Relaxed structures from a DFT study of In on Zn's site at the threading mixed (a+c) dislocation in ZnO (P63mc)

They can include metastable forms and reference structures, such as a clean host or a free molecule. Learned potentials proposed many of the starting structures, and made any amorphous part.

Carriers that the clean core traps (336 O and 336 Zn atoms, charge -2), relaxed in r2SCAN:
672
Lattice="19.4025 -19.5811 2.2742 19.1206 19.5811 -3.3933 0 0 10.4225" pbc="T T T"
O 21.897 9.299 -1.959
O 17.096 12.112 -2.019
O 23.554 12.126 -1.984
O 15.594 15.003 -1.969
O 20.344 12.107 -1.93
Zn 28.367 7.479 -1.754
O 18.889 14.92 -1.828
O 22.131 14.928 -1.817
Zn 13.815 10.291 -1.672
Zn 26.734 10.245 -1.601
O 17.651 17.726 -1.614
O 20.867 17.715 -1.607
Zn 15.456 13.081 -1.475
Zn 26.887 4.739 -1.354
Zn 25.157 7.483 -1.416
Zn 17.018 10.215 -1.434
Zn 23.514 10.259 -1.382
Zn 25.183 13.055 -1.397
Zn 18.69 7.417 -1.315
Zn 21.95 7.454 -1.278
Zn 20.275 10.228 -1.33
Zn 18.708 13.019 -1.306
Zn 21.956 13.04 -1.281
Zn 17.243 15.825 -1.19
Zn 20.514 4.662 -1.106
Zn 23.738 4.678 -1.141
Zn 20.509 15.824 -1.129
Zn 35.743 0.899 -0.978
Zn 32.539 1.285 -0.957
Zn 28.88 2.092 -1.024
Zn 25.751 1.911 -0.905
Zn 19.266 18.618 -0.895
Zn 19.356 1.9 -0.825
Zn 22.557 1.897 -0.833
Zn 30.661 -0.538 -0.746
O 32.905 4.762 -0.655
Zn 21.327 -0.894 -0.489
Zn 24.527 -0.892 -0.517
Zn 27.699 -0.841 -0.532
O 8.451 1.939 -0.519
O 11.651 1.883 -0.538
Zn 34.595 3.751 -0.428
O 7.218 4.706 -0.29
Zn 26.582 -3.668 -0.173
Zn 13.012 0.561 -0.224
O 31.694 -4.398 -0.142
O 10.549 4.625 -0.133
O 9.028 7.479 -0.089
Zn 29.871 -3.546 0.018
Zn 3.648 0.913 0.029
Zn 6.847 0.929 0.011
Zn 10.028 0.875 -0.005
O 29.883 4.761 0.039
O 10.694 10.323 0.048
Zn 28.385 -6.428 0.146
Zn 17.031 -3.748 0.154
Zn 5.587 3.732 0.244
O 12.306 7.388 0.16
O 28.272 7.527 0.212
Zn 8.834 3.714 0.302
O 13.956 4.404 0.344
O 13.868 10.311 0.325
Zn 31.58 3.955 0.436
Zn 7.366 6.542 0.432
O 26.666 10.291 0.367
Zn 31.618 -6.321 0.456
Zn 12.126 3.575 0.506
O 15.472 7.363 0.477
O 15.505 13.119 0.516
O 26.854 4.71 0.613
Zn 10.597 6.471 0.595
Zn 29.944 6.619 0.634
O 25.12 7.486 0.552
O 17.055 10.235 0.555
O 20.28 10.243 0.65
O 23.484 10.283 0.591
O 25.124 13.11 0.577
Zn 15.58 -6.579 0.699
O 12.352 -4.732 0.654
O 33.827 -1.722 0.668
O 18.719 7.405 0.672
O 21.95 7.445 0.699
O 18.721 13.056 0.677
O 21.933 13.081 0.696
O 10.747 -7.497 0.816
O 17.249 4.546 0.771
O 23.745 4.644 0.834
Zn 12.233 9.283 0.785
Zn 28.337 9.377 0.829
O 17.265 15.886 0.799
Zn 33.324 -3.641 0.864
O 28.958 1.973 0.949
O 20.534 4.62 0.88
Zn 13.826 6.327 0.928
O 20.492 15.881 0.855
Zn 14.008 -9.36 0.957
O 35.757 0.999 1.007
O 32.567 1.363 1.015
Zn 13.797 12.203 0.951
Zn 14.052 -3.911 1.056
O 25.791 1.852 1.079
Zn 26.775 6.599 1.096
Zn 15.397 9.267 1.063
Zn 25.122 9.352 1.139
O 19.235 18.686 1.085
O 7.592 -7.474 1.198
Zn 12.427 -6.594 1.236
O 9.296 -4.696 1.221
O 30.616 -0.558 1.208
O 16.165 1.71 1.178
O 19.378 1.825 1.162
O 22.586 1.842 1.151
Zn 28.494 3.847 1.174
Zn 17.073 6.469 1.248
Zn 18.652 9.297 1.246
Zn 17.062 12.106 1.2
Zn 15.558 14.955 1.239
Zn 23.579 6.536 1.328
Zn 21.905 9.324 1.276
Zn 20.33 12.103 1.3
Zn 23.561 12.129 1.254
Zn 10.821 -9.35 1.417
O 27.717 -0.923 1.44
Zn 35.489 -0.928 1.403
Zn 15.581 3.621 1.35
Zn 20.343 6.521 1.373
Zn 18.867 14.888 1.395
Zn 22.114 14.905 1.416
O 6.197 -4.641 1.477
O 11.322 -1.957 1.519
O 14.915 -1.397 1.549
O 21.346 -0.967 1.495
O 24.554 -0.958 1.463
Zn 25.368 3.738 1.482
O 34.527 3.879 1.528
O 18.122 -1.029 1.558
Zn 32.499 -0.632 1.576
Zn 18.898 3.722 1.551
Zn 22.16 3.732 1.58
Zn 17.634 17.662 1.612
Zn 20.844 17.676 1.622
Zn 9.253 -6.582 1.716
O 8.159 -1.83 1.66
O 12.966 0.579 1.733
Zn 10.949 -3.847 1.774
O 23.357 -3.754 1.783
O 26.624 -3.747 1.818
O 4.957 -1.837 1.753
Zn 27.452 1.003 1.786
Zn 30.688 1.494 1.79
Zn 34.228 1.96 1.814
O 20.137 -3.764 1.865
Zn 17.823 0.901 1.923
Zn 20.997 0.942 1.896
Zn 24.212 0.95 1.86
O 20.135 -14.892 2.045
O 23.354 -14.884 1.961
O 21.906 -6.548 2.038
O 25.149 -6.536 2.006
O 29.957 -3.645 2.023
O 10.045 0.947 1.968
O 3.67 0.957 2.011
O 6.875 0.979 1.99
O 21.899 -12.116 2.121
O 25.147 -12.096 2.084
O 23.57 -9.326 2.104
O 26.833 -9.298 2.139
O 28.422 -6.472 2.135
O 16.968 -3.889 2.115
Zn 7.821 -3.72 2.095
Zn 14.853 0.623 2.099
O 20.341 -9.345 2.221
O 18.694 -6.597 2.238
Zn 4.623 -3.725 2.233
Zn 22.967 -1.853 2.209
Zn 26.17 -1.841 2.203
Zn 29.399 -1.722 2.166
O 5.609 3.778 2.229
Zn 19.843 -18.697 2.346
O 16.979 -14.833 2.259
O 18.691 -12.096 2.303
Zn 19.768 -1.861 2.274
Zn 13.04 -1.453 2.339
Zn 9.82 -0.976 2.346
O 31.384 3.674 2.288
O 8.874 3.778 2.292
Zn 16.585 -1.977 2.373
Zn 6.58 -0.924 2.43
O 7.386 6.579 2.415
O 17.114 -9.336 2.502
O 31.678 -6.322 2.46
Zn 21.772 -4.646 2.529
Zn 24.993 -4.627 2.495
Zn 3.355 -0.94 2.478
O 12.206 3.671 2.511
Zn 21.766 -15.881 2.55
O 15.483 -12.083 2.645
Zn 28.286 -4.544 2.61
Zn 33.055 4.641 2.602
O 10.636 6.504 2.584
O 29.858 6.526 2.602
Zn 18.581 -15.906 2.677
Zn 23.538 -13.057 2.682
Zn 25.205 -10.232 2.734
Zn 23.542 -7.442 2.679
Zn 26.784 -7.402 2.712
O 15.49 -6.552 2.663
Zn 18.634 -4.696 2.714
Zn 11.73 1.74 2.679
Zn 2.071 1.852 2.736
Zn 5.279 1.882 2.705
Zn 8.489 1.873 2.712
Zn 20.325 -13.079 2.787
Zn 21.985 -10.267 2.781
Zn 28.443 -10.224 2.83
Zn 20.354 -7.472 2.804
O 12.274 9.285 2.782
O 28.265 9.316 2.797
O 13.919 -9.312 2.923
Zn 30.033 -7.351 2.907
O 13.85 -3.672 2.914
O 33.403 -3.567 2.872
Zn 7.238 4.677 2.935
O 13.879 6.323 2.932
Zn 17.152 -13.045 3.044
Zn 18.783 -10.259 2.979
Zn 31.589 -4.4 3.039
O 13.853 12.198 2.953
O 12.313 -12.055 3.126
Zn 17.167 -7.473 3.104
O 28.361 3.703 3.143
Zn 10.535 4.583 3.078
O 26.701 6.521 3.066
Zn 9.008 7.475 3.129
O 15.44 9.248 3.059
O 25.082 9.315 3.109
O 12.334 -6.51 3.204
Zn 15.507 -4.663 3.209
O 17.11 6.429 3.238
O 18.673 9.278 3.231
O 17.096 12.112 3.192
O 23.554 12.126 3.227
O 15.594 15.003 3.242
Zn 15.594 -10.252 3.332
Zn 30.054 4.695 3.287
O 23.54 6.481 3.303
O 21.897 9.299 3.253
Zn 10.655 10.331 3.262
O 20.344 12.107 3.281
O 10.734 -9.285 3.384
O 35.46 -0.858 3.38
O 15.646 3.54 3.357
O 20.342 6.477 3.354
Zn 12.243 7.379 3.368
O 18.889 14.92 3.384
O 22.131 14.928 3.395
Zn 13.991 -13.003 3.491
O 32.427 -0.591 3.539
O 18.908 3.654 3.541
O 25.293 3.651 3.457
Zn 13.844 4.404 3.525
Zn 28.367 7.479 3.458
Zn 13.815 10.291 3.539
Zn 14.007 -7.47 3.571
O 22.126 3.66 3.562
Zn 26.734 10.245 3.61
O 17.651 17.726 3.597
O 20.867 17.715 3.604
O 9.165 -6.508 3.684
O 10.806 -3.711 3.738
Zn 15.411 7.355 3.689
Zn 15.456 13.081 3.737
Zn 12.41 -10.22 3.786
O 24.144 0.863 3.842
O 27.36 0.902 3.775
O 30.607 1.342 3.76
O 34.224 2.087 3.789
Zn 25.157 7.483 3.795
Zn 17.018 10.215 3.778
Zn 23.514 10.259 3.829
Zn 25.183 13.055 3.814
Zn 12.517 -4.677 3.903
Zn 33.817 -1.859 3.878
O 17.783 0.827 3.901
O 20.951 0.863 3.876
Zn 26.887 4.739 3.858
Zn 18.69 7.417 3.896
Zn 21.95 7.454 3.933
Zn 20.275 10.228 3.881
Zn 18.708 13.019 3.906
Zn 21.956 13.04 3.93
Zn 17.21 4.601 3.98
Zn 17.243 15.825 4.021
Zn 10.843 -7.453 4.063
O 7.732 -3.64 4.067
O 14.775 0.569 4.059
Zn 20.515 4.662 4.106
Zn 23.738 4.678 4.07
Zn 20.509 15.824 4.082
O 4.572 -3.662 4.21
O 22.92 -1.924 4.188
O 26.127 -1.918 4.182
O 29.314 -1.873 4.158
Zn 35.742 0.899 4.233
Zn 28.88 2.092 4.187
O 19.857 -18.64 4.328
O 19.717 -1.937 4.252
O 12.955 -1.322 4.301
O 9.729 -0.885 4.333
Zn 32.539 1.286 4.254
Zn 25.751 1.911 4.307
Zn 19.266 18.618 4.316
Zn 7.633 -7.46 4.443
O 16.587 -2.105 4.35
O 6.51 -0.85 4.411
Zn 16.151 1.851 4.388
Zn 19.356 1.9 4.386
Zn 22.557 1.897 4.379
O 21.775 -15.834 4.53
Zn 9.329 -4.723 4.469
O 21.711 -4.692 4.504
O 24.961 -4.668 4.478
O 3.308 -0.875 4.458
Zn 30.661 -0.538 4.465
O 28.291 -4.594 4.609
O 32.905 4.762 4.556
O 18.57 -15.837 4.653
O 23.538 -13.022 4.661
O 25.206 -10.216 4.715
O 23.516 -7.451 4.657
O 26.793 -7.41 4.699
O 18.537 -4.759 4.681
Zn 6.193 -4.66 4.717
Zn 21.327 -0.894 4.723
Zn 24.527 -0.892 4.694
Zn 27.699 -0.841 4.679
O 2.025 1.909 4.714
O 5.235 1.937 4.684
O 8.451 1.939 4.693
O 11.651 1.883 4.673
O 20.304 -13.04 4.761
O 21.958 -10.249 4.755
O 28.47 -10.209 4.82
O 20.291 -7.487 4.773
Zn 11.246 -2.076 4.761
Zn 14.888 -1.307 4.781
Zn 18.108 -0.915 4.78
Zn 34.595 3.751 4.783
O 18.729 -10.249 4.947
O 30.085 -7.355 4.909
Zn 8.124 -1.88 4.891
O 7.218 4.706 4.921
O 17.102 -13.002 5.009
Zn 23.337 -3.686 5.01
Zn 26.582 -3.668 5.038
Zn 4.93 -1.873 4.983
Zn 13.012 0.561 4.987
Zn 18.279 -17.74 5.096
O 17.072 -7.51 5.071
O 31.694 -4.398 5.069
Zn 20.14 -3.681 5.098
O 10.549 4.625 5.078
O 9.028 7.479 5.122
Zn 23.395 -14.915 5.194
Zn 25.137 -6.483 5.236
O 15.345 -4.771 5.165
Zn 29.871 -3.546 5.229
Zn 3.648 0.913 5.241
Zn 6.847 0.929 5.222
Zn 10.028 0.875 5.207
Zn 20.201 -14.932 5.284
Zn 25.158 -12.096 5.314
O 15.511 -10.272 5.298
Zn 23.583 -9.297 5.339
Zn 21.916 -6.493 5.274
O 29.883 4.761 5.251
O 10.694 10.323 5.259
Zn 21.94 -12.12 5.36
Zn 26.82 -9.274 5.365
Zn 28.385 -6.428 5.358
Zn 17.031 -3.748 5.365
O 12.306 7.388 5.371
O 28.272 7.527 5.424
Zn 17.077 -14.895 5.506
O 13.893 -13.048 5.455
Zn 18.763 -12.113 5.547
Zn 20.382 -9.319 5.463
O 13.898 -7.521 5.535
Zn 18.735 -6.539 5.482
Zn 5.587 3.732 5.455
Zn 8.835 3.714 5.513
O 13.868 10.311 5.536
Zn 31.58 3.955 5.648
O 13.956 4.404 5.555
Zn 7.366 6.542 5.643
O 26.666 10.291 5.579
Zn 17.185 -9.345 5.745
Zn 31.618 -6.321 5.667
Zn 12.126 3.575 5.717
O 15.472 7.363 5.688
O 15.505 13.119 5.727
O 12.321 -10.271 5.751
O 26.854 4.71 5.824
Zn 10.597 6.471 5.807
Zn 29.944 6.619 5.845
O 25.12 7.486 5.763
O 17.055 10.235 5.766
O 23.484 10.283 5.802
O 25.124 13.11 5.788
Zn 15.578 -12.134 5.889
Zn 15.579 -6.579 5.91
O 12.352 -4.731 5.865
O 33.827 -1.722 5.879
O 18.719 7.405 5.883
O 21.95 7.445 5.91
O 20.28 10.243 5.861
O 18.721 13.056 5.889
O 21.933 13.081 5.907
O 10.747 -7.497 6.028
O 17.249 4.546 5.982
O 23.745 4.644 6.046
Zn 12.233 9.283 5.996
Zn 28.336 9.377 6.041
O 17.265 15.886 6.011
Zn 33.324 -3.641 6.075
O 20.534 4.62 6.091
Zn 13.826 6.327 6.139
O 20.492 15.881 6.066
Zn 14.008 -9.36 6.169
O 35.757 0.999 6.218
O 32.567 1.363 6.226
O 28.958 1.973 6.16
Zn 13.797 12.203 6.162
Zn 14.052 -3.91 6.267
O 25.791 1.852 6.29
Zn 26.775 6.598 6.307
Zn 15.397 9.267 6.274
O 19.235 18.686 6.296
Zn 12.42 -12.117 6.372
O 7.592 -7.474 6.409
Zn 12.427 -6.594 6.447
O 9.296 -4.696 6.432
O 30.616 -0.558 6.419
O 16.165 1.71 6.389
O 19.378 1.825 6.373
O 22.586 1.842 6.362
Zn 28.494 3.847 6.385
Zn 25.122 9.352 6.35
Zn 17.062 12.106 6.411
Zn 17.073 6.469 6.459
Zn 23.578 6.536 6.539
Zn 18.652 9.297 6.457
Zn 21.905 9.324 6.487
Zn 20.33 12.103 6.511
Zn 23.561 12.129 6.465
Zn 15.558 14.955 6.45
Zn 10.821 -9.35 6.628
Zn 35.489 -0.928 6.614
Zn 15.581 3.621 6.562
Zn 20.343 6.521 6.585
Zn 18.867 14.888 6.606
Zn 22.114 14.905 6.627
O 6.197 -4.641 6.688
O 11.322 -1.957 6.731
O 21.346 -0.967 6.706
O 24.554 -0.958 6.675
O 27.717 -0.923 6.652
Zn 25.368 3.738 6.694
O 34.527 3.879 6.74
O 14.915 -1.397 6.761
O 18.122 -1.029 6.769
Zn 32.499 -0.632 6.787
Zn 18.898 3.722 6.762
Zn 22.16 3.732 6.791
Zn 17.634 17.662 6.823
Zn 20.844 17.676 6.833
Zn 9.253 -6.582 6.927
O 8.159 -1.83 6.871
O 12.966 0.579 6.944
Zn 10.949 -3.847 6.985
O 23.357 -3.754 6.994
O 26.624 -3.747 7.03
O 4.957 -1.837 6.964
Zn 27.452 1.003 6.998
Zn 30.688 1.494 7.002
Zn 34.228 1.96 7.026
O 18.229 -17.67 7.072
O 20.137 -3.764 7.077
Zn 17.823 0.901 7.135
Zn 20.997 0.942 7.107
Zn 24.212 0.95 7.071
O 23.354 -14.884 7.172
O 21.906 -6.548 7.25
O 25.149 -6.536 7.217
O 29.957 -3.645 7.235
O 10.045 0.947 7.179
O 3.67 0.957 7.222
O 6.875 0.979 7.202
O 20.135 -14.892 7.256
O 21.899 -12.116 7.333
O 25.147 -12.096 7.295
O 23.57 -9.326 7.315
O 28.422 -6.472 7.346
O 16.968 -3.889 7.327
Zn 7.821 -3.72 7.306
Zn 14.853 0.623 7.311
O 20.341 -9.345 7.432
O 26.833 -9.298 7.351
O 18.694 -6.597 7.449
Zn 4.623 -3.725 7.444
Zn 22.967 -1.853 7.42
Zn 26.17 -1.842 7.414
Zn 29.399 -1.722 7.377
O 5.609 3.778 7.44
O 16.979 -14.833 7.47
O 18.691 -12.096 7.514
Zn 19.768 -1.861 7.485
Zn 13.04 -1.453 7.55
O 31.384 3.674 7.5
O 8.874 3.778 7.504
Zn 19.843 -18.697 7.557
Zn 16.585 -1.977 7.585
Zn 9.82 -0.976 7.557
Zn 6.58 -0.924 7.641
O 7.386 6.579 7.626
O 17.114 -9.336 7.713
O 31.678 -6.322 7.671
Zn 21.772 -4.646 7.741
Zn 24.993 -4.627 7.706
Zn 3.355 -0.94 7.689
O 12.206 3.671 7.722
Zn 21.766 -15.881 7.761
Zn 28.286 -4.544 7.821
Zn 33.056 4.641 7.813
O 10.636 6.504 7.795
O 29.858 6.526 7.813
Zn 18.582 -15.906 7.888
Zn 23.538 -13.057 7.894
O 15.483 -12.083 7.856
Zn 25.205 -10.232 7.945
Zn 23.542 -7.442 7.891
Zn 26.784 -7.402 7.923
O 15.49 -6.552 7.875
Zn 18.634 -4.696 7.926
Zn 11.73 1.74 7.89
Zn 2.071 1.852 7.948
Zn 5.279 1.882 7.916
Zn 8.489 1.873 7.924
Zn 20.325 -13.079 7.998
Zn 21.985 -10.267 7.993
Zn 28.443 -10.224 8.041
Zn 20.354 -7.472 8.015
O 12.274 9.285 7.993
O 28.265 9.316 8.008
O 13.919 -9.312 8.134
Zn 30.033 -7.351 8.118
O 13.85 -3.672 8.125
O 33.403 -3.567 8.083
Zn 7.238 4.677 8.146
O 13.879 6.323 8.143
Zn 18.783 -10.259 8.19
O 13.853 12.198 8.164
Zn 17.152 -13.045 8.255
O 12.313 -12.055 8.337
Zn 17.167 -7.473 8.315
Zn 31.589 -4.4 8.25
Zn 10.535 4.583 8.289
O 26.701 6.521 8.277
Zn 9.008 7.475 8.34
O 15.44 9.248 8.271
O 25.082 9.315 8.32
O 12.334 -6.51 8.416
Zn 15.506 -4.663 8.42
O 28.36 3.703 8.354
O 17.11 6.429 8.449
O 18.673 9.278 8.442
Zn 15.594 -10.252 8.543
Zn 30.054 4.695 8.498
O 23.54 6.481 8.515
Zn 10.655 10.331 8.473
O 10.734 -9.285 8.595
O 35.46 -0.858 8.592
O 15.646 3.54 8.569
O 20.341 6.477 8.566
Zn 12.243 7.379 8.579
Zn 13.991 -13.003 8.702
O 25.293 3.651 8.668
Zn 13.844 4.404 8.736
Zn 14.007 -7.47 8.782
O 32.426 -0.592 8.75
O 18.908 3.654 8.752
O 22.126 3.66 8.773
O 9.165 -6.508 8.895
O 10.806 -3.711 8.949
Zn 15.411 7.355 8.9
Zn 12.41 -10.22 8.997
O 27.36 0.902 8.987
O 30.607 1.342 8.971
O 34.224 2.087 9
Zn 12.517 -4.677 9.115
Zn 33.817 -1.859 9.09
O 17.783 0.827 9.112
O 20.951 0.863 9.087
O 24.143 0.863 9.053
Zn 17.21 4.601 9.191
Zn 10.843 -7.453 9.274
O 7.732 -3.64 9.279
O 14.775 0.569 9.271
O 4.572 -3.662 9.422
O 22.92 -1.924 9.4
O 26.127 -1.918 9.394
O 29.314 -1.873 9.369
O 19.857 -18.64 9.539
O 19.717 -1.937 9.463
O 12.955 -1.322 9.512
O 9.729 -0.885 9.544
O 16.587 -2.105 9.561
O 6.51 -0.85 9.623
Zn 16.151 1.851 9.599
O 21.775 -15.834 9.741
Zn 7.633 -7.46 9.654
Zn 9.329 -4.723 9.68
O 21.711 -4.692 9.716
O 24.961 -4.668 9.69
O 3.308 -0.875 9.669
O 28.291 -4.594 9.82
O 18.57 -15.837 9.864
O 23.538 -13.022 9.872
O 25.206 -10.216 9.926
O 23.516 -7.451 9.868
O 26.793 -7.41 9.91
O 18.537 -4.759 9.893
Zn 6.193 -4.66 9.928
O 2.025 1.909 9.926
O 5.235 1.937 9.896
O 20.304 -13.04 9.972
O 21.958 -10.25 9.967
O 28.47 -10.209 10.031
O 20.291 -7.487 9.984
Zn 11.245 -2.076 9.972
Zn 14.888 -1.307 9.992
Zn 18.108 -0.915 9.992
O 30.085 -7.355 10.12
Zn 8.124 -1.88 10.102
O 17.102 -13.002 10.221
O 18.729 -10.249 10.159
Zn 23.337 -3.686 10.221
Zn 4.93 -1.873 10.194
Zn 18.279 -17.74 10.307
O 17.072 -7.51 10.282
Zn 20.14 -3.681 10.309
Zn 23.395 -14.915 10.406
Zn 25.137 -6.483 10.448
O 15.346 -4.772 10.376
Zn 20.2 -14.932 10.495
Zn 25.158 -12.096 10.525
O 15.511 -10.272 10.509
Zn 23.583 -9.297 10.55
Zn 21.916 -6.493 10.485
Zn 21.94 -12.12 10.571
Zn 26.82 -9.274 10.577
Zn 17.077 -14.895 10.717
O 13.893 -13.048 10.666
Zn 20.382 -9.319 10.674
O 13.898 -7.521 10.746
Zn 18.735 -6.539 10.693
Zn 18.763 -12.113 10.758
O 12.321 -10.271 10.962
Zn 17.185 -9.345 10.956
Zn 15.578 -12.135 11.101
Zn 12.42 -12.117 11.583
O 18.229 -17.67 12.283
